Relaxed point defects in Rb2PdGeO4 (P21)

Each is one defect in a periodic cell, named by the atoms that it adds and removes. Nearby atoms may have rearranged, and its site needn't be the most stable one. Unless it was free, the lattice is the bulk crystal's, which may come from another functional.

One Rb vacancy (Ge8O32Pd8Rb15, charge -1), loosely relaxed in r2SCAN:
63
Lattice="-2.9901 7.4705 -6.6699 -2.9901 -7.4705 -6.6699 -11.4161 0 -0.0087" pbc="T T T"
Rb -6.135 -0.087 -12.496
Rb -11.888 -0.038 -12.512
Ge -8.729 1.886 -11.149
Ge -14.423 2.021 -11.122
O -8.228 0.261 -10.666
O -13.826 0.489 -10.453
O -10.904 -0.704 -10.104
O -5.092 -0.702 -10.132
O -15.249 3.217 -10.069
O -9.554 2.933 -9.942
O -12.29 -3.313 -9.463
O -6.503 -3.287 -9.465
O -12.267 4.041 -9.503
Pd -9.137 -0.715 -9.133
Pd -14.818 -0.634 -9.062
Ge -11.726 -1.733 -8.886
Ge -5.982 -1.665 -8.914
O -7.393 -0.985 -8.078
Rb -11.545 1.528 -8.141
O -13.063 -0.964 -7.984
O -10.235 5.592 -7.761
O -4.579 5.74 -7.799
O -10.325 -1.653 -7.733
O -4.608 -1.664 -7.733
Rb -14.41 3.532 -7.567
Rb -8.286 3.504 -7.633
Rb -14.264 -3.715 -7.496
Rb -8.515 -3.68 -7.5
Rb -8.758 -0.001 -5.839
Rb -3.244 0.077 -5.838
O -7.123 -5.46 -5.651
O -12.82 -5.507 -5.612
O -12.783 2.042 -5.573
O -7.083 2.072 -5.514
O -10.063 -4.741 -5.364
O -4.371 -4.838 -5.348
O -10.029 2.743 -5.314
Rb -11.521 -2.147 -5.189
O -4.341 2.786 -5.186
Rb -11.506 5.246 -5.151
Rb -5.883 5.213 -5.248
Rb -5.732 -2.286 -5.119
Ge -11.385 1.989 -4.421
Pd -8.31 -4.488 -4.285
Pd -2.616 -4.445 -4.296
Ge -5.709 2.006 -4.348
Pd -8.299 3.072 -4.216
Pd -2.557 3.081 -4.208
O -10.772 0.438 -3.8
O -5.148 0.426 -3.759
O -7.837 -0.799 -3.403
O -2.085 -0.555 -3.409
O -6.58 3.046 -3.161
O -12.211 3.052 -3.234
O -3.606 -3.142 -3.081
Pd -6.094 -0.757 -2.388
Pd -11.761 -0.694 -2.414
Ge -2.963 -1.687 -2.313
Ge -8.663 -1.881 -2.225
Rb -8.645 1.454 -1.539
Rb -2.854 1.551 -1.488
O -4.314 -0.998 -1.36
O -10.016 -1.112 -1.345

One Pd vacancy (Ge8O32Pd7Rb16, charge -2), loosely relaxed in r2SCAN:
63
Lattice="-2.9901 7.4705 -6.6699 -2.9901 -7.4705 -6.6699 -11.4161 0 -0.0087" pbc="T T T"
Rb -11.858 -0.275 -12.472
Rb -6.088 -0.008 -12.492
Ge -8.828 1.766 -11.198
Ge -14.347 1.677 -10.997
O -13.799 -0.008 -10.622
O -8.25 0.204 -10.547
O -5.15 -0.812 -10.089
O -10.904 -0.832 -10.011
O -9.488 2.893 -9.951
Rb -6.003 1.911 -9.486
O -14.731 2.414 -9.467
O -12.252 4.163 -9.517
O -6.6 -3.332 -9.431
O -12.201 -3.491 -9.31
Pd -14.811 -0.89 -9.09
Pd -9.16 -0.78 -9.025
Ge -11.713 -1.869 -8.788
Ge -6.013 -1.758 -8.837
Rb -11.983 1.447 -8.299
Rb -5.839 -5.736 -8.041
O -7.38 -0.984 -8.002
O -13.11 -1.155 -7.949
O -10.267 5.794 -7.823
O -4.622 6.016 -7.793
O -4.631 -1.79 -7.676
O -10.348 -1.729 -7.605
Rb -8.412 3.76 -7.644
Rb -8.583 -3.76 -7.418
Rb -14.323 3.924 -7.433
Rb -14.217 -3.855 -7.262
Rb -8.856 0.109 -5.874
Rb -3.164 0.127 -5.905
O -7.316 -5.634 -5.562
O -12.748 2.187 -5.575
O -7.07 2.21 -5.636
O -12.627 -5.616 -5.531
O -4.551 -5.1 -5.532
Rb -11.715 5.265 -5.358
O -4.313 2.818 -5.252
O -10.019 2.922 -5.274
O -10.033 -4.906 -5.223
Rb -5.817 5.244 -5.203
Rb -5.598 -2.396 -5.04
Rb -11.704 -2.62 -4.792
Ge -5.7 2.021 -4.465
Ge -11.37 2.139 -4.392
Pd -8.327 -4.513 -4.226
Pd -8.266 3.083 -4.204
Pd -2.575 3.108 -4.182
O -5.179 0.399 -3.98
O -10.737 0.59 -3.805
O -7.834 -0.733 -3.534
O -2.086 -0.191 -3.364
O -3.419 -2.834 -3.192
O -6.522 2.987 -3.194
O -12.236 3.157 -3.189
Pd -6.111 -0.617 -2.492
Pd -11.768 -0.467 -2.421
Ge -8.672 -1.738 -2.312
Ge -2.989 -1.392 -2.346
O -10.014 -0.968 -1.415
O -4.367 -0.724 -1.41
Rb -8.489 1.49 -1.406

One Pd vacancy (Ge8O32Pd7Rb16, charge -1, atomic moments summing to 0.9 μB), loosely relaxed in r2SCAN:
63
Lattice="-2.9901 7.4705 -6.6699 -2.9901 -7.4705 -6.6699 -11.4161 0 -0.0087" pbc="T T T"
Rb -11.839 -0.302 -12.486
Rb -6.095 0 -12.499
Ge -8.832 1.768 -11.207
Ge -14.35 1.645 -10.975
O -13.801 -0.048 -10.626
O -8.263 0.212 -10.544
O -5.135 -0.81 -10.099
O -10.909 -0.821 -10.006
O -9.533 2.883 -9.956
Rb -6.008 1.924 -9.475
O -12.241 4.157 -9.512
O -6.603 -3.323 -9.438
O -14.703 2.365 -9.435
O -12.213 -3.484 -9.317
Pd -14.806 -0.89 -9.098
Pd -9.171 -0.772 -9.027
Ge -6.023 -1.748 -8.853
Ge -11.718 -1.87 -8.79
Rb -11.952 1.457 -8.238
Rb -5.85 -5.742 -8.046
O -13.124 -1.149 -7.962
O -7.391 -0.982 -8.018
O -10.261 5.788 -7.834
O -4.623 6.02 -7.8
O -4.622 -1.782 -7.707
O -10.358 -1.722 -7.605
Rb -8.411 3.75 -7.641
Rb -8.587 -3.755 -7.433
Rb -14.337 3.925 -7.423
Rb -14.218 -3.868 -7.258
Rb -8.858 0.121 -5.871
Rb -3.162 0.139 -5.894
O -7.331 -5.612 -5.556
O -12.747 2.199 -5.559
O -7.067 2.22 -5.631
O -12.599 -5.622 -5.525
O -4.555 -5.09 -5.527
Rb -11.717 5.249 -5.399
O -10.017 2.928 -5.269
O -9.999 -4.961 -5.183
O -4.305 2.817 -5.237
Rb -5.817 5.242 -5.217
Rb -5.573 -2.383 -5.053
Rb -11.74 -2.624 -4.782
Ge -5.702 2.026 -4.459
Ge -11.365 2.151 -4.38
Pd -8.34 -4.501 -4.212
Pd -8.266 3.092 -4.205
Pd -2.574 3.115 -4.175
O -5.176 0.406 -3.97
O -10.728 0.609 -3.782
O -7.828 -0.741 -3.543
O -2.076 -0.19 -3.367
O -3.402 -2.835 -3.215
O -6.529 2.996 -3.193
O -12.243 3.172 -3.184
Pd -6.108 -0.623 -2.501
Ge -2.984 -1.395 -2.357
Pd -11.766 -0.462 -2.421
Ge -8.67 -1.73 -2.313
O -10.017 -0.977 -1.416
O -4.371 -0.738 -1.425
Rb -8.498 1.487 -1.431

One Ge vacancy (Ge7O32Pd8Rb16, charge -4), loosely relaxed in r2SCAN:
63
Lattice="-2.9901 7.4705 -6.6699 -2.9901 -7.4705 -6.6699 -11.4161 0 -0.0087" pbc="T T T"
Rb -6.015 -0.272 -12.441
Rb -11.892 0.093 -12.356
Ge -14.461 1.892 -11.108
Ge -8.545 2.014 -10.906
O -13.901 0.336 -10.44
O -8.171 0.296 -10.444
O -10.848 -0.661 -9.986
O -15.498 2.825 -9.988
O -7.217 3.055 -10.013
O -5.156 -0.735 -9.921
O -9.699 2.873 -9.712
O -12.38 -3.208 -9.647
O -6.58 -3.374 -9.401
O -12.339 4.043 -9.349
Pd -14.819 -0.752 -8.966
Pd -9.101 -0.78 -9.01
Ge -11.71 -1.769 -8.869
Ge -5.988 -1.839 -8.773
Rb -5.928 1.432 -8.17
Rb -11.538 1.555 -7.995
O -7.357 -1.096 -7.893
O -13.051 -1.032 -7.93
Rb -14.252 -4.016 -7.7
O -10.347 -1.851 -7.68
Rb -14.503 3.871 -7.665
O -10.218 5.67 -7.732
O -4.581 -1.793 -7.608
Rb -8.28 3.872 -7.618
Rb -8.514 -3.924 -7.486
O -12.653 -5.576 -5.797
Rb -5.943 5.641 -5.768
O -4.381 -5.236 -5.681
Rb -9.019 -0.025 -5.711
Rb -3.126 0.096 -5.683
O -12.892 2.345 -5.732
O -7.179 1.999 -5.631
O -10.194 2.715 -5.474
O -7.033 -5.354 -5.407
O -4.483 2.883 -5.374
O -10.098 -4.734 -5.212
Rb -11.456 5.205 -5.216
Rb -5.738 -2.349 -5
Rb -11.708 -2.309 -4.874
Pd -2.761 -4.859 -4.556
Ge -5.8 2.111 -4.452
Ge -11.543 1.934 -4.401
Pd -8.443 3.088 -4.385
Pd -2.67 3.195 -4.333
Pd -8.332 -4.488 -4.122
O -12.497 0.357 -3.982
O -5.174 0.589 -3.779
O -7.855 -0.992 -3.535
O -10.218 1.161 -3.381
O -12.351 3.238 -3.403
O -6.693 3.185 -3.326
Pd -11.335 -0.272 -2.448
Pd -6.118 -0.653 -2.338
Ge -8.64 -1.864 -2.193
Rb -2.816 1.09 -1.7
Rb -8.367 1.51 -1.54
O -1.281 -1.267 -1.359
O -9.845 -1.022 -1.19
O -4.598 -0.801 -1.133

One Ge vacancy (Ge7O32Pd8Rb16, charge -3, atomic moments summing to 0.9 μB), loosely relaxed in r2SCAN:
63
Lattice="-2.9901 7.4705 -6.6699 -2.9901 -7.4705 -6.6699 -11.4161 0 -0.0087" pbc="T T T"
Rb -6.036 -0.289 -12.416
Rb -11.88 0.101 -12.363
Ge -14.456 1.893 -11.105
Ge -8.542 2.021 -10.908
O -13.884 0.35 -10.42
O -8.172 0.304 -10.429
O -10.842 -0.689 -10.001
O -15.49 2.851 -9.999
O -7.215 3.065 -10.024
O -5.151 -0.73 -9.927
O -9.699 2.899 -9.729
O -12.384 -3.229 -9.65
O -6.599 -3.354 -9.422
O -12.324 4.08 -9.376
Pd -14.818 -0.75 -8.967
Pd -9.101 -0.784 -9.004
Ge -11.711 -1.785 -8.878
Ge -5.993 -1.828 -8.778
Rb -5.94 1.434 -8.177
Rb -11.545 1.538 -8.028
O -13.05 -1.052 -7.933
O -7.358 -1.087 -7.89
Rb -14.255 -3.993 -7.688
O -10.35 -1.858 -7.685
Rb -14.479 3.85 -7.667
O -10.218 5.696 -7.707
O -4.586 -1.793 -7.617
Rb -8.295 3.85 -7.61
Rb -8.511 -3.905 -7.484
O -12.655 -5.605 -5.791
O -4.373 -5.261 -5.685
Rb -9.007 -0.058 -5.707
Rb -3.161 0.103 -5.714
O -12.904 2.351 -5.739
O -7.179 1.967 -5.605
Rb -6.008 5.561 -5.524
O -7.027 -5.357 -5.414
O -10.191 2.652 -5.449
O -4.492 2.89 -5.379
O -10.097 -4.739 -5.226
Rb -11.43 5.2 -5.18
Rb -11.737 -2.356 -5.074
Rb -5.73 -2.345 -4.994
Pd -2.758 -4.865 -4.56
Ge -11.569 1.942 -4.418
Ge -5.794 2.106 -4.439
Pd -8.439 3.064 -4.371
Pd -2.685 3.201 -4.336
Pd -8.327 -4.474 -4.141
O -12.477 0.324 -4.061
O -5.138 0.614 -3.728
O -7.816 -0.909 -3.485
O -12.371 3.211 -3.387
O -10.277 1.146 -3.308
O -6.687 3.214 -3.341
Pd -11.365 -0.293 -2.525
Pd -6.075 -0.649 -2.307
Ge -8.617 -1.845 -2.194
Rb -2.858 1.185 -1.655
Rb -8.337 1.528 -1.517
O -1.248 -1.188 -1.418
O -9.886 -1.015 -1.246
O -4.536 -0.841 -1.132

One interstitial O atom (Ge8O33Pd8Rb16, charge -2), loosely relaxed in r2SCAN:
65
Lattice="-2.9901 7.4705 -6.6699 -2.9901 -7.4705 -6.6699 -11.4161 0 -0.0087" pbc="T T T"
Rb -11.837 -0.335 -12.629
Rb -5.967 0.269 -12.488
Ge -8.827 1.76 -11.27
Ge -14.395 1.787 -11.074
O -13.99 0.052 -10.972
O -8.21 0.195 -10.659
O -5.222 -0.935 -10.256
Pd -5.091 3.403 -10.278
O -10.893 -0.792 -10.17
O -9.507 2.843 -9.989
O -15.062 2.158 -9.471
O -12.275 4.114 -9.481
O -6.562 -3.495 -9.439
O -12.237 -3.438 -9.443
Pd -14.864 -0.853 -9.311
Pd -9.153 -0.81 -9.178
Ge -6.028 -1.878 -8.971
Ge -11.742 -1.808 -8.961
O -5.721 4.087 -8.538
O -13.123 -0.995 -8.193
Rb -11.653 1.499 -8.176
O -7.404 -1.119 -8.114
Rb -5.84 1.265 -8.066
O -10.195 5.682 -7.912
O -10.383 -1.703 -7.757
O -4.641 -1.675 -7.821
Rb -8.366 3.701 -7.72
Rb -8.608 -3.787 -7.472
Rb -14.432 3.942 -7.545
Rb -14.306 -3.704 -7.318
Rb -8.799 0.066 -5.941
Rb -3.059 -0.044 -5.846
O -4.668 -5.047 -5.695
O -7.065 2.15 -5.663
O -7.379 -5.656 -5.569
O -12.715 2.122 -5.639
Rb -11.763 5.174 -5.511
Rb -5.777 5.237 -5.502
O -12.748 -5.009 -5.395
O -10.001 2.905 -5.391
O -4.3 2.743 -5.304
O -10.085 -4.775 -5.202
Rb -5.704 -2.413 -5.233
Rb -11.455 -2.167 -5.12
Ge -5.69 1.994 -4.483
Ge -11.325 2.115 -4.462
Pd -8.266 3.088 -4.291
Pd -8.345 -4.534 -4.218
O -3.134 -2.422 -4.179
Pd -2.549 3.007 -4.241
O -5.2 0.347 -4.081
O -10.617 0.601 -3.886
O -7.873 -0.769 -3.57
O -1.937 -0.209 -3.363
O -12.206 3.126 -3.269
O -6.544 2.959 -3.234
Pd -6.079 -0.732 -2.611
Ge -2.804 -1.618 -2.47
Pd -11.659 -0.382 -2.406
Ge -8.656 -1.779 -2.316
O -4.307 -0.992 -1.644
Rb -8.587 1.523 -1.539
O -9.912 -0.957 -1.352
Rb -2.941 1.526 -1.439
O -1.522 -1.18 -1.099

One interstitial O atom (Ge8O33Pd8Rb16, charge -1, atomic moments summing to 0.9 μB), loosely relaxed in r2SCAN:
65
Lattice="-2.9901 7.4705 -6.6699 -2.9901 -7.4705 -6.6699 -11.4161 0 -0.0087" pbc="T T T"
Rb -11.827 -0.324 -12.623
Rb -5.972 0.279 -12.491
Ge -8.82 1.794 -11.259
Ge -14.386 1.798 -11.11
O -14.01 0.071 -10.984
O -8.197 0.237 -10.634
O -5.227 -0.917 -10.259
Pd -5.095 3.403 -10.287
O -10.885 -0.767 -10.17
O -9.51 2.899 -10
O -12.236 -3.428 -9.456
O -15.099 2.206 -9.514
O -12.303 4.134 -9.513
O -6.555 -3.492 -9.449
Pd -14.871 -0.834 -9.319
Pd -9.148 -0.792 -9.173
Ge -6.027 -1.872 -8.978
Ge -11.74 -1.797 -8.976
O -5.746 4.05 -8.538
O -13.126 -0.98 -8.215
Rb -11.62 1.503 -8.182
O -7.398 -1.12 -8.111
Rb -5.854 1.246 -8.023
O -10.234 5.703 -7.907
O -10.383 -1.697 -7.768
O -4.633 -1.662 -7.832
Rb -8.417 3.692 -7.674
Rb -8.597 -3.772 -7.485
Rb -14.412 3.918 -7.513
Rb -14.302 -3.702 -7.371
Rb -3.053 -0.041 -5.873
Rb -8.806 0.066 -5.947
O -4.648 -5.012 -5.676
O -7.364 -5.635 -5.569
O -12.72 2.104 -5.638
O -7.061 2.126 -5.649
Rb -11.751 5.165 -5.502
O -12.762 -4.965 -5.383
O -9.997 2.878 -5.38
Rb -5.746 5.221 -5.399
Rb -5.725 -2.384 -5.257
O -4.295 2.714 -5.302
O -10.081 -4.773 -5.228
Rb -11.394 -2.184 -5.167
Ge -5.685 1.971 -4.473
Ge -11.328 2.095 -4.466
Pd -8.26 3.073 -4.284
Pd -8.344 -4.518 -4.229
O -3.061 -2.453 -4.161
Pd -2.548 2.99 -4.239
O -5.178 0.327 -4.061
O -10.657 0.554 -3.901
O -7.866 -0.752 -3.575
O -1.948 -0.302 -3.373
O -12.209 3.089 -3.261
O -6.535 2.949 -3.23
Pd -6.089 -0.741 -2.607
Ge -2.823 -1.643 -2.372
Pd -11.683 -0.422 -2.429
Ge -8.671 -1.767 -2.339
O -4.324 -1.007 -1.615
Rb -8.552 1.532 -1.532
O -9.955 -0.939 -1.402
Rb -2.936 1.535 -1.424
O -1.521 -1.205 -1.077

One interstitial Rb atom (Ge8O32Pd8Rb17, charge +1), loosely relaxed in r2SCAN:
65
Lattice="-2.9901 7.4705 -6.6699 -2.9901 -7.4705 -6.6699 -11.4161 0 -0.0087" pbc="T T T"
Rb -6.026 -0.154 -12.463
Rb -11.851 -0.084 -12.401
Ge -14.349 2.003 -11.089
Ge -8.587 1.791 -11.028
Pd -11.128 2.837 -10.78
O -8.017 0.237 -10.398
O -13.868 0.449 -10.396
O -15.129 3.307 -10.113
O -10.767 -0.737 -10.024
O -5.161 -0.713 -9.967
O -9.376 2.851 -9.814
O -12.346 -3.295 -9.492
O -6.457 -3.42 -9.354
O -12.006 3.959 -9.254
Pd -9.052 -0.819 -8.983
Pd -14.815 -0.687 -9.019
Ge -11.681 -1.767 -8.877
Ge -5.938 -1.825 -8.79
Rb -6.11 1.501 -8.335
O -13.039 -0.95 -8.045
Rb -11.488 1.445 -8.04
O -7.315 -1.128 -7.887
O -4.629 5.868 -7.814
O -10.338 -1.781 -7.65
O -10.281 5.912 -7.65
Rb -14.31 -3.94 -7.585
O -4.525 -1.762 -7.649
Rb -14.327 3.728 -7.553
Rb -8.486 -3.893 -7.496
Rb -8.525 3.877 -7.512
Rb -3.511 0.383 -5.958
Rb -8.643 0.323 -5.923
O -12.74 -5.49 -5.594
O -12.85 2.069 -5.638
O -7.033 2.348 -5.632
O -7.003 -5.606 -5.495
Rb -12.804 -1.882 -5.53
O -10.075 2.758 -5.352
O -4.267 -4.93 -5.279
O -9.882 -4.903 -5.241
O -4.355 2.938 -5.188
Rb -5.886 5.363 -5.249
Rb -5.691 -2.358 -5.043
Rb -11.489 5.229 -5.049
Rb -9.911 -2.26 -4.863
Ge -11.434 1.942 -4.518
Ge -5.745 2.18 -4.369
Pd -2.529 -4.435 -4.291
Pd -8.347 3.168 -4.258
Pd -2.564 3.058 -4.203
O -10.89 0.31 -4.059
O -5.297 0.526 -3.889
O -7.907 -0.82 -3.442
O -2.242 -0.467 -3.432
O -12.221 2.941 -3.262
O -6.642 3.194 -3.192
O -3.546 -3.184 -2.987
Pd -11.851 -0.676 -2.54
Pd -6.157 -0.604 -2.429
Ge -3.033 -1.626 -2.299
Ge -8.637 -1.829 -2.13
Rb -8.617 1.477 -1.553
O -10.109 -1.083 -1.459
O -4.389 -0.888 -1.401
Rb -2.786 1.529 -1.39

One interstitial Pd atom (Ge8O32Pd9Rb16, charge +2), loosely relaxed in r2SCAN:
65
Lattice="-2.9901 7.4705 -6.6699 -2.9901 -7.4705 -6.6699 -11.4161 0 -0.0087" pbc="T T T"
Rb -11.892 -0.154 -12.502
Rb -6.162 -0.119 -12.524
Ge -14.555 1.817 -11.158
Ge -8.683 1.923 -11.054
O -13.922 0.271 -10.68
O -8.029 0.442 -10.36
O -5.18 -0.843 -10.125
O -10.79 -0.589 -10.133
O -9.484 3.152 -9.999
O -15.329 2.974 -9.925
O -12.384 -3.207 -9.756
O -6.643 4.022 -9.554
O -6.329 -3.55 -9.25
Ge -11.711 -1.711 -9.08
Pd -14.849 -0.723 -9.15
Pd -9.081 -0.75 -9.083
Ge -5.954 -1.864 -8.863
O -13.053 -0.918 -8.176
Rb -6.05 1.384 -8.214
Rb -11.465 1.507 -8.169
Rb -11.477 -5.472 -8.086
O -7.359 -1.163 -8.024
O -10.353 -1.818 -7.878
O -4.557 5.596 -7.853
O -10.304 5.774 -7.834
O -4.578 -1.609 -7.699
Rb -14.359 -3.74 -7.589
Rb -8.495 -3.781 -7.5
Rb -8.581 3.675 -7.506
Rb -14.237 3.618 -7.24
Rb -12.073 -1.859 -5.757
Rb -3.369 0.149 -5.828
O -12.883 -5.468 -5.663
Rb -8.69 -0.222 -5.748
O -12.788 1.904 -5.578
O -6.992 1.995 -5.534
O -7.156 -5.651 -5.444
O -4.378 -4.814 -5.356
O -10.033 2.481 -5.368
Rb -5.917 5.331 -5.259
O -4.286 2.887 -5.127
Rb -11.458 5.015 -5.129
O -10.205 -4.561 -5.043
Rb -5.657 -2.194 -5.028
Ge -11.369 1.719 -4.469
Pd -2.665 -4.46 -4.306
Pd -8.205 -4.336 -4.31
Ge -5.679 2.138 -4.295
Pd -8.319 3.026 -4.326
Pd -2.487 2.892 -4.109
O -10.852 0.069 -4.026
O -8.95 -2.49 -3.673
Pd -10.79 -3.201 -3.515
O -2.164 -0.929 -3.539
O -4.973 0.692 -3.527
O -6.62 3.283 -3.28
O -7.743 0.016 -3.138
O -12.152 2.627 -3.147
Pd -11.82 -0.955 -2.582
Ge -3.008 -1.909 -2.288
Ge -8.607 -1.315 -2.329
Pd -6.007 -0.513 -2.305
O -10.125 -1.058 -1.454
Rb -2.876 1.348 -1.397
O -4.301 -1.155 -1.336

One interstitial Pd atom (Ge8O32Pd9Rb16, charge +1, atomic moments summing to 1 μB), loosely relaxed in r2SCAN:
65
Lattice="-2.9901 7.4705 -6.6699 -2.9901 -7.4705 -6.6699 -11.4161 0 -0.0087" pbc="T T T"
Rb -11.902 -0.151 -12.498
Rb -6.128 -0.056 -12.518
Ge -14.446 1.857 -11.173
Ge -8.682 1.935 -11.062
O -13.886 0.289 -10.604
O -8.03 0.45 -10.368
O -5.157 -0.821 -10.115
O -10.798 -0.576 -10.098
O -9.584 3.095 -10.01
O -15.309 2.829 -9.832
O -12.367 -3.197 -9.724
O -6.606 3.988 -9.457
O -6.366 -3.507 -9.295
Pd -14.827 -0.717 -9.117
Pd -9.075 -0.718 -9.068
Ge -11.7 -1.705 -9.031
Ge -5.947 -1.839 -8.864
Rb -5.973 1.401 -8.165
Rb -11.59 1.533 -8.221
Rb -11.489 -5.551 -8.069
O -13.046 -0.944 -8.112
O -7.343 -1.124 -8.019
O -10.327 -1.796 -7.851
O -10.324 5.762 -7.852
O -4.581 5.689 -7.806
O -4.582 -1.633 -7.686
Rb -14.345 -3.755 -7.564
Rb -8.485 -3.782 -7.54
Rb -8.616 3.644 -7.534
Rb -14.258 3.755 -7.179
Rb -8.748 -0.202 -5.77
Rb -3.326 0.115 -5.823
Rb -12.007 -1.998 -5.68
O -12.857 -5.421 -5.614
O -12.813 1.953 -5.601
O -7.099 -5.672 -5.525
O -7.028 1.987 -5.535
O -10.08 -4.883 -5.436
O -10.048 2.532 -5.371
O -4.368 -4.757 -5.309
O -4.319 2.868 -5.152
Rb -5.91 5.354 -5.235
Rb -11.437 5.068 -5.109
Rb -5.738 -2.192 -5.033
Ge -11.395 1.768 -4.491
Pd -8.27 -4.427 -4.416
Ge -5.704 2.122 -4.31
Pd -8.331 3.054 -4.329
Pd -2.628 -4.486 -4.231
O -10.914 0.112 -4.061
Pd -2.511 2.944 -4.143
O -8.901 -2.525 -3.705
O -2.207 -0.925 -3.527
O -4.989 0.687 -3.536
Pd -10.698 -3.333 -3.355
O -6.628 3.278 -3.29
O -7.74 -0.018 -3.19
O -12.166 2.728 -3.192
Pd -11.844 -0.897 -2.58
Ge -8.613 -1.347 -2.372
Ge -3.014 -1.903 -2.254
Pd -6.023 -0.524 -2.311
O -10.106 -0.979 -1.487
Rb -2.883 1.343 -1.45
O -4.328 -1.149 -1.323

One interstitial Ge atom (Ge9O32Pd8Rb16, charge +2), loosely relaxed in r2SCAN:
65
Lattice="-2.9901 7.4705 -6.6699 -2.9901 -7.4705 -6.6699 -11.4161 0 -0.0087" pbc="T T T"
Rb -11.75 0 -12.603
Rb -6.119 -0.034 -12.579
Ge -14.411 1.787 -11.224
Ge -8.529 1.975 -11.073
O -13.87 0.219 -10.743
O -7.984 0.416 -10.468
O -5.208 -0.779 -10.172
O -10.768 -0.563 -10.203
O -14.951 3.109 -10.037
O -9.403 3.035 -9.904
O -12.344 -3.19 -9.756
O -6.467 4.126 -9.594
O -6.548 -3.427 -9.466
O -12.217 4.035 -9.45
Pd -14.868 -0.721 -9.219
Ge -11.705 -1.661 -9.129
Pd -9.073 -0.685 -9.128
Ge -6.005 -1.825 -8.945
O -13.078 -0.872 -8.281
Rb -6.043 1.414 -8.299
Rb -11.366 1.555 -8.068
O -7.362 -1.094 -8.039
O -10.373 -1.674 -7.889
O -4.597 -1.673 -7.805
O -4.538 5.66 -7.836
O -10.229 5.629 -7.72
Rb -14.182 -3.663 -7.586
Rb -8.617 -3.737 -7.526
Rb -8.388 3.703 -7.486
Rb -14.281 3.597 -7.347
Rb -3.526 0.149 -5.918
Rb -12.117 -1.043 -5.799
Rb -8.813 -0.129 -5.811
O -12.747 -5.429 -5.695
O -6.937 -5.405 -5.568
O -7.095 1.948 -5.578
O -12.822 1.859 -5.54
O -10.087 2.648 -5.407
O -4.183 -4.719 -5.282
Rb -5.791 -2.259 -5.211
O -4.384 2.727 -5.22
Rb -11.509 5.137 -5.202
Rb -5.76 5.252 -5.182
O -10.012 -4.656 -5.101
Ge -11.402 1.955 -4.413
Ge -5.766 1.996 -4.356
Pd -8.345 3.055 -4.354
Pd -2.45 -4.356 -4.311
Pd -8.121 -4.506 -4.212
Pd -2.597 2.961 -4.212
Ge -10.656 -3.068 -4.016
O -10.75 0.437 -3.754
O -5.157 0.447 -3.723
O -2.121 -0.663 -3.457
O -7.829 -0.79 -3.397
O -6.653 3.105 -3.261
O -12.252 3.011 -3.246
Pd -11.764 -0.804 -2.491
Pd -6.071 -0.753 -2.396
Ge -2.949 -1.765 -2.305
Ge -8.622 -1.786 -2.159
Rb -8.729 1.5 -1.716
Rb -2.86 1.487 -1.501
O -10.054 -1.149 -1.354
O -4.299 -1.054 -1.388

One interstitial Ge atom (Ge9O32Pd8Rb16, charge +1, atomic moments summing to 1 μB), loosely relaxed in r2SCAN:
65
Lattice="-2.9901 7.4705 -6.6699 -2.9901 -7.4705 -6.6699 -11.4161 0 -0.0087" pbc="T T T"
Rb -11.821 -0.056 -12.578
Rb -6.057 0.005 -12.564
Ge -14.401 1.738 -11.189
Ge -8.593 1.873 -11.177
O -13.882 0.139 -10.747
O -8.033 0.324 -10.533
O -5.202 -0.82 -10.162
O -10.789 -0.602 -10.193
O -9.375 2.931 -9.936
O -14.75 2.898 -9.824
O -12.347 -3.207 -9.749
O -6.544 -3.446 -9.437
O -12.162 4.033 -9.392
Pd -14.865 -0.765 -9.203
Ge -11.712 -1.685 -9.1
Pd -9.085 -0.716 -9.136
Ge -6.005 -1.84 -8.921
Rb -6.035 1.481 -8.48
O -13.083 -0.906 -8.244
Rb -5.777 -5.896 -8.074
O -7.364 -1.079 -8.051
Rb -11.413 1.521 -8.071
O -10.381 -1.685 -7.86
O -4.603 -1.705 -7.778
O -4.571 5.75 -7.824
O -10.217 5.669 -7.718
Rb -14.172 -3.703 -7.571
Rb -8.382 3.726 -7.551
Rb -8.624 -3.758 -7.505
Rb -14.262 3.737 -7.262
Rb -3.516 0.178 -5.957
Rb -8.783 -0.126 -5.826
O -12.624 -5.453 -5.745
Rb -12.133 -1.138 -5.728
O -7.086 -5.496 -5.567
O -7.083 1.995 -5.617
O -4.334 -4.891 -5.503
O -12.817 1.876 -5.547
O -10.083 2.664 -5.432
O -4.37 2.757 -5.214
Rb -11.525 5.128 -5.217
Rb -5.787 5.277 -5.225
O -10.004 -4.661 -5.068
Rb -5.652 -2.336 -5.106
Pd -2.485 -4.237 -4.412
Ge -11.39 1.96 -4.43
Ge -5.764 2.021 -4.381
Pd -8.342 3.074 -4.378
Pd -8.137 -4.532 -4.183
Pd -2.588 2.958 -4.195
Ge -10.705 -3.188 -3.888
O -10.729 0.449 -3.775
O -5.175 0.461 -3.766
O -7.819 -0.794 -3.417
O -2.117 -0.497 -3.407
O -12.232 3.013 -3.253
O -6.652 3.125 -3.28
O -3.567 -3.133 -2.989
Pd -11.766 -0.731 -2.467
Pd -6.073 -0.696 -2.393
Ge -2.983 -1.629 -2.302
Ge -8.609 -1.773 -2.166
Rb -8.71 1.505 -1.729
O -10.036 -1.126 -1.358
O -4.313 -0.9 -1.356
